Relaxed structures from a DFT study of interstitial H at the P core of the 90° Shockley partial in InP (F-43m)

They can include metastable forms and reference structures, such as a clean host or a free molecule. Learned potentials proposed many of the starting structures, and made any amorphous part.

The defect in the dipole's cell (HIn288P288, net moment 1 μB), relaxed in r2SCAN:
577
Lattice="20.4103 -20.5032 0.021 22.9027 20.5032 -0.0398 0 0 16.707" pbc="T T T"
In 23.628 -16.663 0.016
P 16.302 -14.086 0.014
In 18.725 -13.23 0.012
P 11.419 -10.663 0.026
P 18.682 -10.671 0.007
P 21.132 -7.262 0
In 30.681 -6.469 0.012
In 8.95 -6.367 0.021
P 37.667 -3.889 0.022
P 8.854 -3.814 0.021
In 3.969 -2.982 0.014
In 1.128 0.423 0.011
In 8.192 0.404 0.038
In 31.805 3.798 -0.018
In 17.376 3.907 -0.008
P 17.442 6.45 0
P 24.599 6.419 -0.01
P 31.888 6.367 0.033
In 19.831 7.292 -0.009
In 27.018 7.263 -0.006
P 12.651 9.792 -0.02
P 19.839 9.843 0.001
P 27.054 9.823 -0.005
In 15.041 10.639 0.026
In 22.235 10.697 -0.01
In 29.471 10.681 0.01
P 29.442 13.242 -0.009
P 22.183 13.253 -0.012
In 17.375 14.064 0.004
In 24.587 14.103 -0.017
P 24.46 16.658 -0.03
In 19.626 17.498 -0.015
P 3.549 -0.444 0.073
P 14.998 13.187 0.079
In 33.102 -3.077 0.231
In 14.542 0.597 0.194
P 33.782 -0.649 0.764
In 12.056 0.597 1.466
P 12.751 -3.719 1.931
P 35.955 -0.519 1.909
In 12.671 -6.295 2.033
P 29.869 -0.567 2.001
In 25.376 0.438 1.978
P 11.429 3.04 2.015
In 6.764 3.894 2.035
In 13.789 3.945 2.045
In 9.072 7.279 2.028
P 17.642 -17.512 2.105
In 20.054 -16.652 2.107
P 19.924 -14.097 2.1
P 27.09 -14.063 2.067
In 15.107 -13.189 2.108
In 22.331 -13.246 2.095
P 22.284 -10.69 2.09
P 29.453 -10.683 2.073
P 15.056 -10.636 2.098
In 31.864 -9.898 2.083
In 10.211 -9.763 2.12
In 17.492 -9.799 2.099
In 24.683 -9.834 2.088
P 31.848 -7.362 2.084
P 24.7 -7.282 2.083
P 10.231 -7.179 2.107
P 17.521 -7.24 2.101
In 27.099 -6.452 2.079
In 19.948 -6.395 2.092
P 27.169 -3.899 2.069
P 5.226 -3.819 2.114
P 20.091 -3.837 2.094
In 29.561 -3.106 2.076
In 22.514 -2.966 2.074
In 36.498 -3.018 2.118
In 7.648 -2.916 2.147
In 15.276 -2.925 2.058
P 15.902 -0.44 2.114
P 22.934 -0.426 2.05
In 4.796 0.428 2.139
In 18.272 0.43 2.102
In 40.882 0.435 2.065
P 4.402 2.973 2.078
P 18.504 2.986 2.078
P 25.698 2.986 2.055
In 28.149 3.816 2.064
In 20.894 3.86 2.077
In 36.185 3.99 2.065
P 21.003 6.417 2.081
P 28.243 6.384 2.077
P 35.549 6.426 2.077
P 13.844 6.478 2.078
In 30.673 7.231 2.133
In 16.246 7.272 2.088
In 23.403 7.283 2.08
P 16.245 9.817 2.108
P 23.436 9.841 2.081
P 30.707 9.812 2.098
In 18.632 10.678 2.089
In 25.845 10.698 2.082
P 18.58 13.23 2.091
P 25.813 13.258 2.076
In 20.97 14.089 2.079
In 28.228 14.125 2.082
P 20.842 16.642 2.065
In 23.23 17.507 2.058
P 22.874 20.056 2.056
In 34.222 -6.503 2.208
P 32.601 2.724 2.228
H 34.028 2.702 2.223
P 7.248 -0.378 2.257
P 34.159 -3.967 2.353
In 32.197 0.195 2.557
P 12.32 -0.42 3.854
In 37.244 0.391 3.98
In 11.643 -2.883 4.091
P 26.393 -0.448 4.136
P 39.71 -0.436 4.143
In 28.773 0.411 4.068
P 14.924 2.974 4.117
P 7.882 3.103 4.146
In 10.272 3.939 4.114
In 24.495 3.857 4.147
P 10.263 6.481 4.119
P 21.242 -17.522 4.195
In 23.642 -16.664 4.192
P 16.305 -14.092 4.193
P 23.515 -14.11 4.184
In 25.91 -13.256 4.174
In 18.727 -13.235 4.189
P 11.421 -10.677 4.2
P 18.686 -10.678 4.183
P 25.856 -10.704 4.174
In 28.254 -9.88 4.166
In 13.836 -9.758 4.187
In 21.101 -9.827 4.18
P 21.134 -7.271 4.176
P 28.243 -7.34 4.168
P 13.858 -7.178 4.157
In 30.657 -6.604 4.176
In 16.31 -6.359 4.187
In 23.538 -6.406 4.171
In 9.029 -6.237 4.198
P 30.628 -4.084 4.15
P 23.664 -3.851 4.165
P 37.707 -3.875 4.19
P 16.425 -3.798 4.19
P 9.067 -3.633 4.204
In 3.943 -2.993 4.193
In 18.891 -2.961 4.176
In 26.067 -2.997 4.161
P 3.557 -0.45 4.184
P 19.351 -0.431 4.23
In 1.155 0.429 4.168
In 14.715 0.402 4.191
In 21.778 0.439 4.168
P 29.309 2.935 4.195
P 22.079 2.99 4.159
P 36.931 2.965 4.222
In 17.31 3.837 4.158
In 39.375 3.85 4.183
P 31.886 6.33 4.24
P 17.409 6.395 4.174
P 24.614 6.419 4.16
In 34.308 7.245 4.209
In 12.659 7.292 4.165
In 19.801 7.259 4.168
In 27.032 7.28 4.162
P 12.646 9.83 4.169
P 19.825 9.815 4.172
P 27.08 9.848 4.164
In 15.051 10.631 4.201
In 22.221 10.681 4.17
In 29.5 10.731 4.176
P 15.026 13.171 4.246
P 22.174 13.237 4.167
P 29.51 13.311 4.163
In 17.391 14.074 4.182
In 24.576 14.092 4.163
P 24.443 16.646 4.152
In 19.661 17.522 4.155
In 32.927 -3.152 4.45
In 8.368 0.586 4.386
In 31.787 3.753 4.423
P 32.236 -0.663 5.092
In 10.852 0.589 5.656
P 30.164 -0.652 5.938
P 36.18 -0.467 6.132
In 29.576 -3.144 6.226
In 40.91 0.431 6.218
In 25.318 0.459 6.248
P 11.437 3.037 6.177
In 20.883 3.846 6.244
In 13.825 3.86 6.22
P 13.839 6.416 6.234
In 9.074 7.275 6.22
In 23.401 7.27 6.247
P 25.803 13.241 6.249
In 28.217 14.103 6.245
P 20.848 16.648 6.247
In 23.237 17.515 6.247
P 22.921 20.069 6.238
P 17.649 -17.518 6.312
In 20.059 -16.653 6.291
P 19.921 -14.098 6.282
P 27.09 -14.068 6.276
In 15.094 -13.211 6.28
In 22.329 -13.247 6.275
P 22.284 -10.69 6.271
P 29.455 -10.681 6.257
P 15.058 -10.649 6.264
In 31.859 -9.876 6.283
In 10.215 -9.762 6.288
In 17.486 -9.808 6.269
In 24.683 -9.831 6.259
P 17.526 -7.251 6.26
P 24.703 -7.278 6.26
P 31.85 -7.336 6.289
P 10.23 -7.179 6.283
In 27.107 -6.457 6.259
In 19.95 -6.402 6.262
In 12.669 -6.295 6.269
P 27.18 -3.904 6.253
P 5.205 -3.848 6.272
P 20.09 -3.848 6.255
P 12.739 -3.714 6.272
In 22.51 -2.978 6.256
In 36.519 -3.023 6.266
In 7.615 -2.923 6.271
In 15.243 -2.909 6.301
P 7.001 -0.436 6.32
P 22.92 -0.438 6.261
In 4.635 0.422 6.309
In 18.112 0.437 6.304
P 4.391 2.98 6.267
P 18.48 2.981 6.251
P 25.663 3.003 6.254
In 6.765 3.885 6.262
In 28.093 3.858 6.252
In 35.649 3.873 6.3
P 20.997 6.407 6.254
P 28.23 6.416 6.259
P 35.572 6.424 6.278
In 16.231 7.254 6.263
In 30.663 7.264 6.303
P 16.242 9.803 6.287
P 23.432 9.829 6.255
P 30.702 9.836 6.27
In 18.632 10.662 6.261
In 25.843 10.682 6.253
P 18.59 13.213 6.26
In 20.974 14.092 6.257
In 34.243 -6.52 6.354
P 15.654 -0.374 6.416
P 33.238 2.929 6.43
P 34.202 -3.976 6.457
In 33.871 0.436 6.759
P 10.58 -0.437 8.03
P 26.618 -0.434 8.246
In 29.104 0.429 8.163
In 37.369 0.396 8.196
In 25.906 -13.201 8.349
P 25.878 -10.653 8.349
In 28.283 -9.822 8.343
P 28.304 -7.268 8.348
P 13.892 -7.228 8.332
In 23.543 -6.4 8.35
P 30.783 -3.872 8.346
P 16.476 -3.841 8.346
P 23.683 -3.839 8.343
In 18.918 -2.983 8.35
In 26.09 -2.964 8.331
In 11.27 -2.903 8.264
P 39.761 -0.45 8.313
P 19.348 -0.45 8.344
In 21.746 0.447 8.329
P 7.942 2.979 8.326
P 22.058 2.995 8.341
P 29.385 2.972 8.296
P 15.002 3.108 8.332
In 10.3 3.893 8.276
In 17.375 3.907 8.343
In 24.471 3.87 8.34
In 39.303 3.858 8.346
P 10.261 6.44 8.3
P 24.596 6.424 8.345
In 12.661 7.249 8.322
In 19.83 7.292 8.344
P 12.652 9.79 8.333
P 27.052 9.828 8.349
In 22.236 10.695 8.345
P 29.441 13.245 8.343
P 22.185 13.251 8.347
In 17.391 14.038 8.347
In 24.59 14.102 8.341
P 24.465 16.656 8.335
In 19.642 17.494 8.336
P 21.242 -17.522 8.382
In 23.636 -16.657 8.375
P 16.291 -14.087 8.374
P 23.523 -14.098 8.364
In 18.714 -13.235 8.37
P 11.417 -10.662 8.382
P 18.679 -10.674 8.362
In 13.844 -9.796 8.36
In 21.095 -9.822 8.358
P 21.134 -7.262 8.355
In 8.949 -6.365 8.375
In 16.331 -6.393 8.353
In 30.706 -6.438 8.366
P 37.691 -3.917 8.351
P 8.853 -3.813 8.374
In 3.973 -2.984 8.374
P 3.566 -0.445 8.443
In 1.151 0.427 8.397
In 8.192 0.404 8.393
P 36.888 2.938 8.354
P 31.884 6.357 8.386
P 17.442 6.45 8.351
In 27.016 7.269 8.351
In 34.303 7.262 8.365
P 19.839 9.843 8.353
In 15.045 10.631 8.377
In 29.47 10.685 8.361
P 15.008 13.178 8.429
In 14.541 0.597 8.547
In 31.864 3.777 8.458
In 33.188 -3.091 8.612
P 33.935 -0.616 9.218
In 12.056 0.597 9.819
P 35.99 -0.619 10.115
P 12.75 -3.719 10.285
P 30.021 -0.502 10.323
In 25.371 0.445 10.332
P 27.092 -14.062 10.422
In 22.33 -13.241 10.449
P 22.289 -10.685 10.443
P 29.452 -10.683 10.427
In 31.863 -9.904 10.435
In 24.689 -9.823 10.44
P 31.846 -7.367 10.436
P 24.718 -7.268 10.435
In 19.941 -6.403 10.445
In 27.118 -6.426 10.43
In 12.671 -6.295 10.387
P 27.217 -3.867 10.416
P 20.089 -3.843 10.447
In 22.512 -2.967 10.426
In 29.614 -3.047 10.425
In 15.274 -2.925 10.413
P 22.932 -0.426 10.404
In 40.852 0.443 10.427
P 4.411 2.974 10.434
P 11.429 3.039 10.368
P 18.499 2.988 10.433
P 25.701 2.992 10.407
In 35.545 3.716 10.434
In 28.157 3.82 10.413
In 6.771 3.896 10.389
In 13.79 3.943 10.398
In 20.887 3.864 10.433
P 35.512 6.316 10.428
P 21.001 6.42 10.436
P 28.241 6.389 10.429
P 13.845 6.476 10.431
In 9.073 7.279 10.382
In 16.248 7.268 10.441
In 23.402 7.285 10.436
P 23.435 9.843 10.438
P 30.706 9.822 10.448
In 18.634 10.674 10.445
In 25.846 10.698 10.438
P 25.814 13.258 10.434
In 20.969 14.089 10.437
In 28.229 14.125 10.437
P 20.836 16.644 10.429
In 23.225 17.509 10.418
P 22.849 20.056 10.421
P 17.635 -17.508 10.459
In 20.047 -16.648 10.462
P 19.922 -14.094 10.454
In 15.034 -13.262 10.46
P 15.038 -10.685 10.452
In 10.212 -9.756 10.474
In 17.467 -9.822 10.452
P 17.514 -7.256 10.454
P 10.23 -7.174 10.461
P 5.229 -3.82 10.472
In 36.512 -3.133 10.456
In 7.651 -2.917 10.502
P 15.899 -0.44 10.469
In 4.807 0.429 10.505
In 18.268 0.431 10.458
In 30.671 7.243 10.477
P 16.246 9.813 10.462
P 18.58 13.227 10.451
In 34.226 -6.542 10.563
P 7.256 -0.379 10.616
P 33.032 2.877 10.583
P 34.164 -4.005 10.735
In 32.33 0.402 10.943
P 12.32 -0.419 12.208
In 11.644 -2.882 12.445
P 39.559 -0.438 12.44
In 28.814 0.419 12.365
In 37.071 0.413 12.398
P 21.25 -17.523 12.539
In 23.648 -16.662 12.542
P 16.284 -14.104 12.539
P 23.516 -14.108 12.536
In 25.91 -13.253 12.527
In 18.707 -13.246 12.538
P 18.679 -10.687 12.534
P 25.856 -10.702 12.526
In 28.253 -9.877 12.519
In 13.836 -9.763 12.529
In 21.094 -9.831 12.53
P 21.135 -7.273 12.526
P 28.244 -7.336 12.52
P 13.859 -7.182 12.508
In 30.657 -6.603 12.529
In 16.309 -6.362 12.537
In 23.54 -6.405 12.52
P 30.63 -4.081 12.496
P 16.425 -3.8 12.543
P 23.673 -3.848 12.511
In 3.941 -2.993 12.549
In 18.89 -2.962 12.527
In 26.077 -2.99 12.499
P 3.547 -0.451 12.539
P 26.428 -0.442 12.468
In 1.142 0.427 12.525
In 14.714 0.403 12.546
In 21.777 0.44 12.521
P 29.349 2.941 12.522
P 14.923 2.975 12.472
P 22.077 2.991 12.511
P 36.853 2.967 12.505
P 7.885 3.102 12.5
In 17.308 3.838 12.514
In 39.293 3.839 12.49
In 10.274 3.937 12.468
In 24.492 3.859 12.496
P 17.408 6.396 12.53
P 24.615 6.42 12.514
P 10.263 6.478 12.472
In 34.307 7.244 12.511
In 12.659 7.287 12.518
In 19.8 7.261 12.525
In 27.033 7.28 12.515
P 12.645 9.825 12.521
P 19.823 9.818 12.532
P 27.081 9.847 12.519
In 22.22 10.682 12.526
In 29.5 10.733 12.528
P 22.172 13.239 12.525
P 29.511 13.312 12.518
In 17.386 14.06 12.546
In 24.575 14.093 12.519
P 24.44 16.647 12.509
In 19.627 17.523 12.504
P 11.422 -10.676 12.551
In 9.03 -6.236 12.553
P 37.684 -3.887 12.572
P 9.069 -3.633 12.56
P 19.35 -0.431 12.584
P 31.878 6.356 12.586
In 15.052 10.617 12.558
P 15.023 13.155 12.608
In 8.373 0.585 12.743
In 31.84 3.777 12.651
In 32.919 -3.136 12.808
P 32.222 -0.643 13.393
In 10.855 0.589 14.012
P 30.158 -0.656 14.261
In 40.815 0.419 14.534
P 11.438 3.038 14.532
P 17.643 -17.523 14.597
In 20.056 -16.66 14.622
P 19.914 -14.103 14.628
P 27.088 -14.071 14.628
In 22.323 -13.251 14.625
In 15.091 -13.216 14.627
P 15.058 -10.652 14.613
P 22.279 -10.693 14.621
P 29.451 -10.687 14.609
In 31.855 -9.884 14.634
In 10.216 -9.762 14.636
In 17.486 -9.81 14.62
In 24.679 -9.834 14.611
P 17.527 -7.253 14.61
P 24.698 -7.28 14.611
P 31.84 -7.348 14.641
P 10.232 -7.179 14.637
In 27.101 -6.46 14.61
In 19.951 -6.402 14.613
In 12.671 -6.295 14.619
P 27.169 -3.906 14.598
P 5.207 -3.85 14.625
P 20.094 -3.848 14.604
P 12.74 -3.714 14.625
In 29.565 -3.152 14.57
In 22.515 -2.978 14.601
In 36.478 -3.021 14.646
In 7.616 -2.924 14.624
P 36.091 -0.469 14.553
P 22.933 -0.439 14.605
In 25.336 0.454 14.582
P 4.392 2.978 14.619
P 18.481 2.981 14.605
P 25.67 2.999 14.594
In 20.885 3.846 14.597
In 28.102 3.849 14.573
In 6.765 3.883 14.615
In 13.826 3.861 14.576
In 35.63 3.857 14.613
P 13.839 6.416 14.59
P 20.998 6.407 14.608
P 28.233 6.409 14.611
P 35.57 6.412 14.598
In 9.072 7.271 14.572
In 16.231 7.254 14.62
In 23.402 7.268 14.601
In 30.66 7.272 14.649
P 16.241 9.802 14.647
P 23.433 9.828 14.609
P 30.702 9.841 14.624
In 18.629 10.667 14.62
In 25.844 10.681 14.607
P 18.581 13.22 14.629
P 25.804 13.239 14.602
In 20.965 14.1 14.609
In 28.218 14.101 14.6
P 20.829 16.658 14.596
In 23.22 17.52 14.594
P 22.852 20.07 14.566
In 34.229 -6.526 14.708
In 15.245 -2.908 14.653
P 7.001 -0.436 14.672
In 4.635 0.421 14.658
In 18.113 0.437 14.658
P 33.218 2.937 14.736
P 34.168 -3.989 14.814
P 15.655 -0.373 14.77
In 33.735 0.432 15.14
P 10.58 -0.438 16.385
In 29.109 0.409 16.499
In 11.271 -2.904 16.617
P 26.615 -0.44 16.592
P 36.961 2.931 16.633
P 29.353 2.96 16.639
In 10.299 3.893 16.631
P 21.231 -17.525 16.721
P 23.516 -14.104 16.714
In 25.9 -13.21 16.701
P 25.867 -10.664 16.701
In 13.846 -9.789 16.701
In 21.098 -9.821 16.71
In 28.272 -9.839 16.695
P 28.281 -7.289 16.701
P 13.893 -7.224 16.683
In 16.334 -6.39 16.703
In 23.541 -6.402 16.702
P 30.723 -3.917 16.697
P 16.479 -3.838 16.698
P 23.676 -3.841 16.694
In 18.923 -2.982 16.7
In 26.083 -2.97 16.681
P 19.355 -0.449 16.694
P 39.74 -0.448 16.671
In 37.318 0.337 16.654
In 21.756 0.443 16.676
P 7.94 2.979 16.68
P 22.065 2.992 16.691
P 15.003 3.108 16.688
In 24.481 3.864 16.686
In 39.384 3.856 16.653
P 10.26 6.44 16.654
In 12.66 7.251 16.676
In 34.311 7.262 16.666
